Computed properties of Ga2AlAsS3 (Cm)

This crystal was derived from Ga2AlAsTe3 (Cm; itself a constructed crystal) by replacing Te by S.

How was it computed?
The geometry is from r2SCAN (VASP, 450 eV cutoff) under symmetry constraints. Single-point runs followed with the hybrid HSE06 (VASP). Values from PBEsol (GPAW) follow a separate relaxation.

Computing times, on virtual CPUs of a shared AMD EPYC server
Method | k-points | One run
r2SCAN (VASP) | 6×6×4 | not given
PBEsol (GPAW) | 6×6×4 | 2.3 min on 2 CPUs
rSCAN (GPAW) | 6×6×4 | 7.4 min on 2 CPUs
MGGAC (VASP) | 6×6×4 | not given
LC-ωPBE (VASP) | 4×4×2 | not given
HSE06 (VASP) | 4×4×2 | not given
One run is the wall time to compute the 7-atom cell from scratch, at fixed geometry with those k-points, plus any analysis of its bands, orbitals and charges, which differs between methods.

The formation energy's elemental references include the S8 molecule.

Where are the atoms?
data_Ga2AlAsS3
_symmetry_space_group_name_H-M 'Cm'
_symmetry_Int_Tables_number 8
_cell_length_a 12.729
_cell_length_b 3.785
_cell_length_c 6.616
_cell_angle_alpha 90
_cell_angle_beta 99.33
_cell_angle_gamma 90
loop_
_atom_site_label
_atom_site_fract_x
_atom_site_fract_y
_atom_site_fract_z
Al1 0.5104 0 0.4871
Ga1 0.0019 0 0.9803
Ga2 0.7338 0 0.2415
As1 0.9279 0 0.2933
S1 0.6843 0 0.546
S2 0.4408 0 0.7878
S3 0.1845 0 0.0312

What is known of its stability?
At 0 K, PBEsol finds no imaginary vibration at the zone centre.

What does the calculation predict?
Property | r2SCAN | HSE06 | PBEsol
Band gap (eV) | 1.48 | 2.08 | 1.02
Formation energy (eV/atom) | −0.799 | n/a | −0.640
Volume per atom (Å³) | 22.47 | n/a | 22.40
Bulk modulus (GPa) | 45 | n/a | 41
Shear modulus (GPa) | 28 | n/a | 24
Debye temperature from elasticity (K) | 330 | n/a | 306

In r2SCAN the gap is direct; the valence edge is mainly S p and As p. LC-ωPBE typically makes a semiconductor's gap 4.5 eV too wide. The hybrid LC-ωPBE in the program VASP disagrees on the band gap, giving 7.14 eV.